Cs2PbPBr (Cmmm)

This crystal was built from K2PbPCl (Cmmm; itself a randomly generated crystal) by replacing Cl by Br, then replacing K by Cs.

We optimised the atoms and lattice with plane-wave r2SCAN in VASP, keeping the symmetry. For comparison we relaxed it with PBE (VASP) and the machine-learned potential PET-OMAD-S.

Computing times, on virtual CPUs of a shared server
Method | k-points | One run
r2SCAN (VASP) | 6×6×7 | not given
r2SCAN (GPAW) | 6×6×7 | 3.7 min on 6 CPUs
PBE (VASP) | 6×6×7 | not given
SCAN (VASP) | 6×6×7 | not given
PET-OMAD-S | n/a | under 1 s on 1 CPU
One run is the wall time to compute the 5-atom cell from scratch, at fixed geometry with those k-points, plus any analysis of its bands, orbitals and charges, which differs between methods.

A machine-learned potential finds that this structure, once disturbed, distorts and gains at least 72 meV per atom. The formation energy's elemental references include the Br2 molecule and orthorhombic P.

The crystal is orthorhombic (Cmmm). Its primitive cell in extended XYZ format, in Å:
5
Lattice="3.4362 -5.861 0 3.4362 5.861 0 0 0 5.4105" pbc="T T T"
P 3.436 0 2.705
Br 0 0 0
Cs 3.436 -3.816 2.705
Cs 3.436 3.816 2.705
Pb 3.436 0 0

Property | r2SCAN | PBE | PET-OMAD-S
Formation energy (eV/atom) | −0.741 | −0.599 | −0.584
Volume per atom (Å³) | 43.59 | 45.39 | 41.08
Highest TO phonon at Γ (cm⁻¹) | n/a | n/a | 169

It has no band gap in r2SCAN. Local-orbital LDA in the program SIESTA disagrees on the highest TO phonon at Γ, giving 233 cm⁻¹.

At 0 K, PBE finds almost no stiffness against one strain, though local-orbital LDA in the program SIESTA finds no imaginary vibration at the zone centre.